Relaxed point defects in Cu2ZnSiSe4 (Pmn21)

Each is one defect in a periodic cell, named by the atoms that it adds and removes. Nearby atoms may have rearranged, and its site needn't be the most stable one. Unless it was free, the lattice is the bulk crystal's, which may come from another functional.

One interstitial H atom (Cu16HSe32Si8Zn8, charge +1), loosely relaxed in HSE06:
65
Lattice="7.7377 6.7716 -6.4518 7.7377 -6.7716 -6.4518 -7.7377 6.7716 -6.4518" pbc="T T T"
Se 7.704 5.718 -16.956
Cu 5.774 4.545 -16.102
Cu 9.625 4.523 -16.096
Se 7.719 1.235 -13.895
Se 3.861 0.979 -13.718
Se 11.592 0.985 -13.708
Se 1.995 4.51 -13.713
Se 5.697 4.502 -13.706
Se 9.738 4.494 -13.705
Se 3.847 7.76 -13.716
Se 2.004 11.261 -13.708
Cu 1.948 2.232 -12.974
Si 3.85 5.625 -12.969
Cu 5.763 2.208 -12.898
Cu 9.678 2.202 -12.892
Zn 7.724 5.741 -12.946
Cu 1.937 8.973 -12.882
Se 3.826 -1.269 -10.68
Se 11.578 -1.233 -10.669
Se 3.932 5.532 -10.684
Se 1.836 1.98 -10.559
Se 7.716 -0.988 -10.477
Se -1.875 2.257 -10.497
Se 5.911 2.27 -10.499
Se 9.582 2.27 -10.493
Se -0.087 5.804 -10.507
Se 7.736 5.781 -10.486
Se -1.878 9.042 -10.482
Se 1.826 9.02 -10.486
H 1.709 3.331 -9.954
Cu 5.797 -2.208 -9.66
Cu 9.625 -2.227 -9.67
Zn 4.088 0.893 -9.653
Si -0.14 1.038 -9.7
Zn 11.565 1.004 -9.729
Si 7.752 1.149 -9.729
Cu 9.639 4.553 -9.653
Zn 3.872 7.79 -9.726
Si -0.037 7.938 -9.723
Cu -1.957 4.536 -9.639
Cu 5.86 4.54 -9.634
Cu 1.94 5.184 -9.501
Se 7.719 -5.548 -7.461
Se -0.031 1.221 -7.446
Se 7.723 1.238 -7.449
Se 5.698 -2.276 -7.26
Se 5.696 4.486 -7.25
Se 3.858 0.977 -7.238
Se -2.038 4.492 -7.249
Se 1.995 4.523 -7.242
Cu 5.772 -4.568 -6.452
Si 3.85 -1.171 -6.495
Zn 7.71 -1.004 -6.535
Cu 1.935 2.207 -6.46
Si -3.888 5.612 -6.515
Si 3.866 5.625 -6.494
Zn 7.716 5.746 -6.541
Zn -0.049 5.776 -6.485
Cu -1.985 2.201 -6.429
Cu 5.774 2.2 -6.425
Se 3.85 -1.243 -4.216
Se 1.829 2.262 -4.052
Se -1.866 2.274 -4.035
Zn 3.844 1.003 -3.29
Si -0.019 1.148 -3.292

One interstitial H atom (Cu16HSe32Si8Zn8, atomic moments summing to 0.8 μB), relaxed in HSE06:
65
Lattice="7.7377 6.7716 -6.4518 7.7377 -6.7716 -6.4518 -7.7377 6.7716 -6.4518" pbc="T T T"
Se 7.738 5.755 -16.947
Cu 5.795 4.611 -16.091
Cu 9.681 4.612 -16.092
Se 7.739 1.25 -13.927
Se 2.026 4.494 -13.757
Se 3.883 0.998 -13.739
Se 11.592 0.998 -13.74
Se 5.701 4.532 -13.693
Se 9.776 4.532 -13.694
Se 3.849 7.758 -13.7
Se 2.025 11.302 -13.741
Zn 7.739 5.773 -12.95
Cu 1.961 2.207 -12.928
Cu 5.789 2.229 -12.908
Cu 9.687 2.231 -12.907
Si 3.842 5.622 -12.927
Cu 1.955 9.025 -12.89
Se 3.887 -1.212 -10.675
Se 11.591 -1.212 -10.675
Se 0.001 5.998 -10.694
Se 3.698 5.47 -10.649
Se 7.738 -0.951 -10.499
Se -1.857 2.201 -10.531
Se 1.858 2.201 -10.529
Se 5.887 2.304 -10.507
Se 9.59 2.304 -10.506
Se 7.738 5.764 -10.482
Se -1.876 9.113 -10.488
Se 1.878 9.114 -10.487
Si 7.739 1.197 -9.758
Zn 3.85 7.733 -9.757
Si 0.001 8.045 -9.76
Cu 5.837 -2.237 -9.709
Cu 9.64 -2.236 -9.71
Zn 3.909 1.016 -9.718
Zn 11.568 1.016 -9.718
Si 0.001 1.113 -9.746
Cu 5.742 4.626 -9.701
Cu 9.735 4.628 -9.703
Cu -1.442 4.408 -9.583
Cu 1.444 4.409 -9.583
H 0.001 3.824 -8.965
Se 7.739 -5.539 -7.46
Se 0.001 1.23 -7.462
Se 7.739 1.289 -7.481
Se 5.714 -2.277 -7.304
Se 5.716 4.531 -7.288
Se 3.889 0.987 -7.248
Se -2.029 4.516 -7.231
Se 2.032 4.516 -7.232
Zn 7.739 -0.99 -6.693
Cu 5.777 -4.566 -6.478
Si 3.898 -1.149 -6.476
Cu -1.956 2.204 -6.457
Cu 1.958 2.205 -6.456
Si -3.881 5.646 -6.504
Si 3.884 5.646 -6.504
Zn 0.002 5.774 -6.516
Zn 7.74 5.763 -6.516
Cu 5.785 2.252 -6.439
Se 4.043 -1.302 -4.197
Se -1.855 2.23 -4.051
Se 1.857 2.229 -4.05
Zn 3.89 0.961 -3.305
Si 0.001 1.132 -3.29

One interstitial H atom (Cu16HSe32Si8Zn8, charge -1), loosely relaxed in HSE06:
65
Lattice="7.7377 6.7716 -6.4518 7.7377 -6.7716 -6.4518 -7.7377 6.7716 -6.4518" pbc="T T T"
Se 7.661 5.682 -17.017
Cu 9.588 4.484 -16.201
Zn 4.063 7.841 -16.246
Cu 5.748 4.542 -16.113
Se 7.746 1.234 -13.909
Se 9.742 4.522 -13.753
Se 3.835 7.765 -13.754
Se 3.871 0.997 -13.735
Se 11.623 0.997 -13.699
Se 2.015 4.535 -13.734
Se 5.723 4.535 -13.711
Se 2.019 11.289 -13.73
Cu 1.949 2.234 -12.953
Si 3.867 5.647 -12.973
Cu 5.788 2.232 -12.914
Cu 9.696 2.239 -12.898
Zn 7.765 5.838 -12.949
Cu 1.937 8.992 -12.91
Se 3.822 -1.2 -10.673
Se 11.562 -1.212 -10.683
Se 3.885 5.547 -10.69
Se 1.921 2.381 -10.565
Se 7.709 -0.984 -10.503
Se 9.641 2.243 -10.487
Se 5.938 2.266 -10.509
Se -0.052 5.762 -10.487
Se 7.745 5.786 -10.478
Se -1.846 9.026 -10.491
Se 1.861 8.972 -10.506
Se -1.604 2.125 -10.408
Zn 3.85 1.087 -9.773
Cu 5.778 -2.181 -9.658
Cu 9.621 -2.204 -9.686
Si 7.778 1.155 -9.747
Cu -1.934 4.387 -9.71
Cu 5.828 4.546 -9.686
Cu 9.669 4.544 -9.685
Cu 1.908 4.631 -9.668
Zn 3.891 7.768 -9.709
Si -0.003 7.896 -9.741
Si 0.538 0.865 -9.508
H 1.717 0.155 -8.931
Se 7.727 1.231 -7.462
Se 7.71 -5.523 -7.446
Se 5.698 -2.287 -7.257
Se 3.867 1.001 -7.277
Se -0.116 1.317 -7.341
Se -2.051 4.522 -7.283
Se 2.009 4.493 -7.265
Se 5.682 4.5 -7.288
Si 3.856 -1.142 -6.53
Zn 7.716 -1.013 -6.506
Si -3.88 5.639 -6.501
Si 3.848 5.625 -6.506
Zn -0.015 5.753 -6.525
Zn 7.709 5.766 -6.532
Cu 1.917 2.164 -6.437
Cu 5.776 2.217 -6.443
Cu -2.079 2.267 -6.395
Cu 5.782 -4.563 -6.301
Se 3.886 -1.254 -4.246
Se -1.851 2.285 -4.005
Se 1.858 2.264 -4.024
Zn 3.875 0.98 -3.299
Si 0.005 1.153 -3.271
